Relaxed structures: P-3m1 TiSe2(0001) on P63/mmc Pt2B(0001)

9 cells of TiSe2(0001) on 13 of Pt2B(0001), with [2-1-10] along [7-5-20]; the film is strained by −0.9% and −0.9% in the plane and +1.2% along its normal. The learned potential PET-MAD placed the film on the substrate, for up to three pairs of terminations. DFT then relaxed up to 6 Å on each side of the interface, with the rest of the substrate held and the rest of the film rigid, and the same atoms of each slab alone.

The interface (39 B, 78 Pt, 36 Se and 18 Ti atoms), relaxed in r2SCAN+rVV10:
171
Lattice="-2.9233 10.1265 0 -7.3082 -7.5949 0 0 0 38.4" pbc="T T F"
Pt -7.306 -5.912 6.89
Pt -5.845 -3.38 6.89
Pt -7.306 -0.848 6.89
Pt -4.383 -0.848 6.89
Pt -1.46 -0.848 6.89
Pt -8.768 1.683 6.89
Pt -5.845 1.683 6.89
Pt -2.921 1.683 6.89
Pt -7.306 4.215 6.89
Pt -4.383 4.215 6.89
Pt -1.46 4.215 6.89
Pt -5.845 6.747 6.89
Pt -2.921 6.747 6.89
B -7.303 -4.22 8.232
B -4.38 -4.22 8.232
B -8.765 -1.689 8.232
B -5.842 -1.689 8.232
B -2.918 -1.689 8.232
B -7.303 0.843 8.232
B -4.38 0.843 8.232
B -1.457 0.843 8.232
B -8.765 3.375 8.232
B -5.842 3.375 8.232
B -2.918 3.375 8.232
B -4.38 5.906 8.232
B -2.918 8.438 8.232
Pt -7.305 -5.904 9.685
Pt -5.843 -3.373 9.685
Pt -7.305 -0.841 9.685
Pt -4.381 -0.841 9.685
Pt -1.458 -0.841 9.685
Pt -8.766 1.691 9.685
Pt -5.843 1.691 9.685
Pt -2.92 1.691 9.685
Pt -7.305 4.222 9.685
Pt -4.381 4.222 9.685
Pt -1.458 4.222 9.685
Pt -5.843 6.754 9.685
Pt -2.92 6.754 9.685
Pt -7.308 -4.219 12.06
Pt -4.385 -4.219 12.06
Pt -8.77 -1.688 12.06
Pt -5.846 -1.688 12.06
Pt -2.923 -1.688 12.06
Pt -7.308 0.844 12.06
Pt -4.385 0.844 12.06
Pt -1.462 0.844 12.06
Pt -8.77 3.376 12.06
Pt -5.846 3.376 12.06
Pt -2.923 3.376 12.06
Pt -4.385 5.907 12.06
Pt -2.923 8.439 12.06
B -7.308 -5.907 13.446
B -5.846 -3.376 13.446
B -7.308 -0.844 13.446
B -4.385 -0.844 13.446
B -1.462 -0.844 13.446
B -8.77 1.688 13.446
B -5.846 1.688 13.446
B -2.923 1.688 13.446
B -7.308 4.219 13.446
B -4.385 4.219 13.446
B -1.462 4.219 13.446
B -5.846 6.751 13.446
B -2.923 6.751 13.446
Pt -7.308 -4.219 14.832
Pt -4.385 -4.219 14.832
Pt -8.77 -1.688 14.832
Pt -5.846 -1.688 14.832
Pt -2.923 -1.688 14.832
Pt -7.308 0.844 14.832
Pt -4.385 0.844 14.832
Pt -1.462 0.844 14.832
Pt -8.77 3.376 14.832
Pt -5.846 3.376 14.832
Pt -2.923 3.376 14.832
Pt -4.385 5.907 14.832
Pt -2.923 8.439 14.832
Pt -5.8 -3.377 17.244
Pt -7.27 -0.84 17.166
Pt -4.385 -0.836 17.171
Pt -8.766 1.649 17.245
Pt -5.831 1.659 17.166
Pt -2.933 1.721 17.245
Pt -4.374 4.221 17.17
Pt -5.828 6.748 17.182
Pt -2.911 6.758 17.177
Pt -7.301 -5.906 17.26
Pt -1.491 -0.835 17.253
Pt -7.281 4.17 17.254
Pt -1.427 4.263 17.251
B -4.368 5.903 18.538
B -4.341 -4.276 18.576
B -7.262 -4.208 18.593
B -5.842 -1.698 18.591
B -2.962 -1.719 18.588
B -8.756 -1.617 18.58
B -4.347 0.844 18.597
B -7.3 0.865 18.591
B -1.465 0.868 18.602
B -8.769 3.349 18.594
B -5.777 3.347 18.577
B -2.863 3.434 18.584
B -2.977 8.446 18.585
Pt -4.409 -0.859 19.912
Pt -7.3 -0.805 19.911
Pt -5.808 1.668 19.909
Pt -4.312 4.238 19.932
Pt -5.83 6.667 19.937
Pt -2.978 6.771 19.939
Pt -7.295 -5.904 19.994
Pt -5.745 -3.448 19.981
Pt -1.587 -0.815 19.989
Pt -8.875 1.647 19.981
Pt -2.885 1.797 19.982
Pt -7.262 4.082 19.986
Pt -1.345 4.319 19.988
Se -5.823 0.007 22.316
Se -4.372 5.931 22.285
Se -4.939 -3.365 22.395
Se -8.3 -2.583 22.4
Se -2.35 -0.834 22.404
Se -9.196 0.926 22.399
Se -3.353 2.468 22.397
Se -6.839 3.445 22.397
Se -7.292 -5.901 22.479
Ti -2.887 -2.801 23.916
Ti -4.86 3.973 23.904
Ti -2.423 6.474 23.914
Ti -5.353 -5.303 24.018
Ti -6.316 -1.946 23.971
Ti -0.445 -0.263 24.025
Ti -3.872 0.566 23.977
Ti -7.275 1.435 23.971
Ti -1.453 3.091 24.022
Se -4.367 -1.417 25.444
Se -7.8 -0.539 25.434
Se -5.32 1.999 25.437
Se -2.929 4.534 25.439
Se -6.287 5.362 25.442
Se -3.888 7.856 25.445
Se -6.814 -3.9 25.503
Se -1.949 1.115 25.508
Se -8.722 2.821 25.503
Se -7.289 -5.885 28.473
Se -4.853 -3.354 28.473
Se -8.264 -2.51 28.473
Se -2.417 -0.822 28.473
Se -5.827 0.022 28.473
Se -9.238 0.866 28.473
Se -3.391 2.554 28.473
Se -6.802 3.398 28.473
Se -4.366 5.929 28.473
Ti -5.346 -5.335 30.006
Ti -2.91 -2.803 30.006
Ti -6.32 -1.959 30.006
Ti -0.474 -0.271 30.006
Ti -3.884 0.572 30.006
Ti -7.295 1.416 30.006
Ti -1.448 3.104 30.006
Ti -4.859 3.948 30.006
Ti -2.422 6.479 30.006
Se -6.801 -3.919 31.537
Se -4.365 -1.387 31.537
Se -7.776 -0.544 31.537
Se -1.929 1.144 31.537
Se -5.34 1.988 31.537
Se -8.75 2.832 31.537
Se -2.904 4.52 31.537
Se -6.314 5.364 31.537
Se -3.878 7.895 31.537

The strained slab of P-3m1 TiSe2(0001) alone (36 Se and 18 Ti atoms), relaxed in r2SCAN+rVV10:
54
Lattice="-2.9233 10.1265 0 -7.3082 -7.5949 0 0 0 22.4" pbc="T T F"
Se -7.294 -5.9 6.544
Se -4.859 -3.369 6.544
Se -8.27 -2.525 6.543
Se -2.423 -0.837 6.543
Se -5.833 0.007 6.544
Se -9.244 0.851 6.544
Se -3.397 2.539 6.544
Se -6.808 3.383 6.544
Se -4.372 5.914 6.544
Ti -5.343 -5.33 8.084
Ti -2.906 -2.798 8.082
Ti -6.317 -1.954 8.081
Ti -0.471 -0.266 8.082
Ti -3.881 0.578 8.083
Ti -7.292 1.422 8.082
Ti -1.445 3.109 8.082
Ti -4.856 3.953 8.083
Ti -2.419 6.485 8.083
Se -6.807 -3.924 9.614
Se -4.371 -1.393 9.613
Se -7.781 -0.549 9.613
Se -1.934 1.139 9.613
Se -5.345 1.983 9.614
Se -8.756 2.827 9.614
Se -2.909 4.514 9.614
Se -6.319 5.359 9.614
Se -3.884 7.891 9.614
Se -7.289 -5.89 12.669
Se -4.853 -3.359 12.669
Se -8.263 -2.515 12.669
Se -2.417 -0.827 12.669
Se -5.827 0.017 12.669
Se -9.238 0.861 12.669
Se -3.391 2.548 12.669
Se -6.801 3.392 12.669
Se -4.365 5.924 12.669
Ti -5.345 -5.34 14.202
Ti -2.909 -2.808 14.202
Ti -6.32 -1.964 14.202
Ti -0.473 -0.277 14.202
Ti -3.884 0.567 14.202
Ti -7.294 1.411 14.202
Ti -1.448 3.099 14.202
Ti -4.858 3.943 14.202
Ti -2.422 6.474 14.202
Se -6.801 -3.924 15.733
Se -4.365 -1.393 15.733
Se -7.775 -0.549 15.733
Se -1.929 1.139 15.733
Se -5.339 1.983 15.733
Se -8.75 2.827 15.733
Se -2.903 4.514 15.733
Se -6.314 5.358 15.733
Se -3.878 7.89 15.733
